Relaxed structures from a DFT study of the aqueous equilibrium [Sb(OH)(H2O)4]²⁺ ⇌ [Sb(OH)2(H2O)2]⁺ + H2O + H⁺

They can include metastable forms and fragments. Learned potentials proposed many of the starting structures.

A dissolved species (11 H, 6 O and 1 Sb atoms, charge +2, singlet), relaxed in B3LYP-D4 in a continuum of water:
18
pbc="F F F"
Sb 0.152 0.088 0.5
O -0.541 -0.04 -1.352
O -2.113 0.832 1.061
O 1.308 -1.986 -0.039
O -1.23 -1.832 1.033
O 0.032 2.44 0.007
O 2.216 0.811 -0.603
H -0.635 -0.962 -1.646
H -2.119 1.665 1.564
H -2.644 1.006 0.264
H 2.18 -1.824 -0.438
H 1.479 -2.524 0.753
H -1.278 -2.507 0.334
H -2.148 -1.55 1.194
H -0.774 2.702 -0.472
H 0.778 2.701 -0.561
H 3.018 0.561 -0.11
H 2.319 0.419 -1.487

A dissolved species (9 H, 5 O and 1 Sb atoms, charge +2, singlet), relaxed in B3LYP-D4 in a continuum of water:
15
pbc="F F F"
Sb 0.486 0.076 0.325
O -1.157 0.01 -0.776
O -0.764 1.75 1.384
O -0.651 -1.488 1.677
O 1.248 -1.602 -1.147
O 1.064 1.636 -1.317
H -1.459 -0.896 -0.957
H -0.247 2.53 1.654
H 0.304 2.049 -1.766
H -1.509 2.086 0.852
H 1.883 -2.22 -0.742
H -1.308 -2.036 1.21
H 0.548 -2.152 -1.543
H 1.623 2.366 -0.996
H -0.061 -2.109 2.142

A dissolved species (7 H, 4 O and 1 Sb atoms, charge +2, singlet), relaxed in B3LYP-D4 in a continuum of water:
12
pbc="F F F"
Sb 0.466 0.679 -0.665
O -0.843 -0.33 -2.231
O 0.397 -1.358 0.198
O 1.231 1.224 1.456
O -1.323 1.159 -0.007
H -1.318 1.661 0.827
H -0.503 -1.703 0.364
H 2.195 1.132 1.564
H 0.821 0.738 2.196
H -0.379 -0.95 -2.824
H 0.897 -1.459 1.031
H -1.64 -0.792 -1.909

A dissolved species (11 H, 6 O and 1 Sb atoms, charge +2, singlet), relaxed in B3LYP-D4 in a continuum of water:
18
pbc="F F F"
Sb 0.18 -0.073 -0.562
O -0.433 0.429 1.255
O 0.063 -2.386 0.175
O 2.342 -0.629 0.446
O -1.236 1.766 -1.236
O 1.43 1.989 -0.34
O -2.078 -0.97 -0.901
H -0.556 -0.346 1.83
H -0.855 -2.708 0.172
H 0.401 -2.545 1.074
H 2.361 -0.439 1.4
H 2.583 -1.568 0.362
H -1.944 1.958 -0.596
H -0.735 2.595 -1.329
H 1.255 2.433 0.508
H 2.391 1.834 -0.357
H -2.685 -0.712 -0.185
H -2.483 -0.628 -1.717

A dissolved species with 12 outer waters (35 H, 18 O and 1 Sb atoms, charge +2, singlet), relaxed in B3LYP-D4 in a continuum of water:
54
pbc="F F F"
Sb 0.312 -0.398 -1.638
O -0.47 0.26 0.08
O 0.346 -2.552 -0.695
O 2.345 -0.642 -0.419
O -1.329 1.217 -2.61
O 1.446 1.806 -1.686
O -1.942 -1.418 -2.062
H -0.476 -0.447 0.784
H -0.242 -3.201 -1.165
H 0.047 -2.499 0.251
H 2.445 -0.017 0.35
H 2.522 -1.54 -0.024
H -1.948 1.521 -1.909
H -0.908 2.029 -2.987
H 1.315 2.243 -0.804
H 2.419 1.647 -1.796
H -2.559 -1.353 -1.271
H -2.346 -0.859 -2.746
O -0.781 4.726 1.532
H -1.425 4.538 2.234
H -1.314 5.084 0.804
O 0.755 2.56 0.812
H 0.156 1.787 0.682
H 0.192 3.326 1.075
O -3.678 -1.142 -0.059
H -3.446 -1.51 0.821
H -3.586 -0.17 0.03
O 2.649 0.926 1.773
H 3.524 1.326 1.889
H 2.024 1.67 1.58
O 1.932 -1.367 3.108
H 2.201 -0.477 2.775
H 2.167 -1.391 4.048
O 3.004 -2.837 1.01
H 2.66 -2.455 1.85
H 2.446 -3.611 0.84
O -2.815 1.52 -0.257
H -1.948 1.128 0.019
H -2.923 2.328 0.265
O -1.299 -4.077 -2.211
H -1.935 -4.649 -1.755
H -1.763 -3.22 -2.337
O 3.986 0.917 -2.048
H 4.723 1.32 -1.563
H 3.677 0.179 -1.48
O -0.396 -1.823 1.757
H -1.256 -2.008 2.194
H 0.313 -1.723 2.433
O -3.013 -2.218 2.481
H -3.387 -1.715 3.222
H -3.314 -3.13 2.622
O 0.161 3.289 -3.593
H -0.057 4.179 -3.278
H 0.79 2.925 -2.928

A dissolved species with 12 outer waters (35 H, 18 O and 1 Sb atoms, charge +2, singlet), relaxed in B3LYP-D4 in a continuum of water:
54
pbc="F F F"
Sb 0.226 0.945 -1.214
O -0.312 1.297 0.69
O 0.189 -1.274 -0.73
O 2.376 0.407 -0.292
O -1.241 3.036 -1.837
O 1.4 3.167 -0.884
O -1.991 0.169 -1.577
H -1.186 0.888 0.92
H -0.626 -1.792 -0.953
H 0.399 -1.521 0.218
H 2.311 0.382 0.696
H 2.718 -0.495 -0.576
H -1.732 3.421 -1.059
H -0.577 3.704 -2.069
H 1.093 3.584 -0.05
H 2.381 3.075 -0.811
H -2.477 0.117 -0.718
H -2.521 0.736 -2.198
O 2.248 -3.923 0.493
H 1.543 -4.366 -0.051
H 2.805 -4.633 0.845
O -2.001 -2.46 1.77
H -2.358 -2.979 2.506
H -1.025 -2.393 1.916
O 1.662 0.412 2.319
H 1.973 0.991 3.031
H 0.868 0.844 1.918
O 3.342 -1.938 -1.061
H 4.308 -1.973 -0.994
H 3.013 -2.684 -0.5
O -0.011 3.855 1.437
H 0.313 4.004 2.338
H -0.128 2.876 1.337
O 0.265 -4.94 -1.056
H -0.523 -4.348 -1.01
H -0.06 -5.817 -0.803
O -2.712 0.052 1.03
H -3.466 0.43 1.506
H -2.565 -0.856 1.397
O 0.689 -2.092 1.762
H 1.163 -1.333 2.164
H 1.354 -2.775 1.508
O 4.066 2.516 -0.838
H 3.661 1.65 -0.604
H 4.588 2.77 -0.061
O -3.146 1.836 -3.364
H -4.037 2.168 -3.172
H -2.531 2.497 -2.972
O -2.483 4.169 0.278
H -1.685 4.176 0.857
H -3.11 3.576 0.719
O -1.791 -3.098 -0.876
H -2.61 -3.086 -1.394
H -2.053 -2.974 0.068

A dissolved species with 12 outer waters (33 H, 17 O and 1 Sb atoms, charge +2, singlet), relaxed in B3LYP-D4 in a continuum of water:
51
pbc="F F F"
Sb 1.166 0.848 0.892
O -0.565 0.404 -0.014
O -0.393 2.519 2.151
O 1.096 -1.458 1.59
O 2.323 0.008 -0.743
O 1.254 2.602 -0.549
H -0.725 -0.575 -0.102
H -0.065 3.407 1.887
H 0.604 2.493 -1.304
H -1.298 2.436 1.757
H 2.733 -0.895 -0.525
H 0.395 -1.924 1.06
H 1.871 -0.065 -1.661
H 1.044 3.458 -0.089
H 0.816 -1.479 2.553
O -2.792 3.269 -2.998
H -3.022 3.965 -2.362
H -3.59 2.718 -3.051
O 1.214 -0.208 -3.062
H 0.494 0.459 -3.025
H 0.782 -1.092 -3.006
O 0.138 1.332 4.578
H -0.103 1.815 3.753
H -0.538 1.58 5.227
O -0.552 1.807 -2.327
H -1.356 2.326 -2.568
H -0.801 1.243 -1.557
O 2.534 -4.164 -1.936
H 3.214 -4.262 -2.622
H 2.371 -5.067 -1.616
O -0.779 -2.267 -0.146
H -0.471 -2.537 -1.045
H -1.622 -2.744 0.039
O 0.426 -1.345 4.157
H 0.268 -0.381 4.336
H -0.414 -1.784 4.362
O -3.121 -3.6 0.394
H -3.141 -3.971 1.291
H -3.901 -3.025 0.353
O -2.688 1.867 0.829
H -2.95 2.475 0.12
H -2.021 1.265 0.417
O 0.269 -2.768 -2.624
H -0.257 -3.239 -3.289
H 1.067 -3.328 -2.464
O 3.275 -2.299 0.007
H 3.019 -3.004 -0.631
H 2.613 -2.335 0.726
O 0.674 4.784 0.943
H 0.075 5.461 0.588
H 1.431 5.274 1.304

A dissolved species with 12 outer waters (33 H, 17 O and 1 Sb atoms, charge +2, singlet), relaxed in B3LYP-D4 in a continuum of water:
51
pbc="F F F"
Sb 0.966 -0.153 1.322
O -0.443 -0.177 -0.078
O -0.609 0.951 2.618
O -0.008 -2.071 2.074
O 1.96 -1.344 -0.45
O 1.337 2.076 0.536
H -1.351 -0.312 0.245
H -0.153 1.769 2.968
H 0.561 2.454 0.039
H -1.382 1.291 2.055
H 2.784 -1.834 -0.163
H -0.707 -2.448 1.447
H 1.336 -2.005 -0.857
H 2.131 2.165 -0.069
H -0.47 -1.892 2.942
O -2.918 -0.446 -2.775
H -2.056 0.026 -2.847
H -3.552 0.104 -3.261
O 0.164 -2.988 -1.646
H 0.49 -3.842 -1.973
H -0.152 -2.521 -2.437
O 0.93 3.081 3.135
H 1.23 2.973 2.206
H 0.509 3.953 3.17
O 3.403 2.231 -1.134
H 3.464 3.091 -1.576
H 3.086 1.6 -1.827
O -0.827 2.981 -0.819
H -0.75 2.378 -1.599
H -0.857 3.884 -1.17
O 4.179 -2.547 0.405
H 4.81 -2.784 -0.293
H 4.005 -3.381 0.872
O -1.777 -3.048 0.382
H -1.184 -3.093 -0.401
H -2.368 -2.284 0.202
O -0.489 0.852 -2.503
H 0.411 0.717 -2.863
H -0.434 0.429 -1.603
O -2.556 1.872 1.097
H -2.038 2.321 0.391
H -2.921 1.069 0.666
O 2.289 0.293 -2.714
H 2.239 -0.351 -1.972
H 2.799 -0.147 -3.411
O -3.252 -0.643 -0.077
H -4.173 -0.815 0.171
H -3.243 -0.558 -1.067
O -1.166 -1.187 4.32
H -1.138 -0.303 3.892
H -2.108 -1.387 4.435
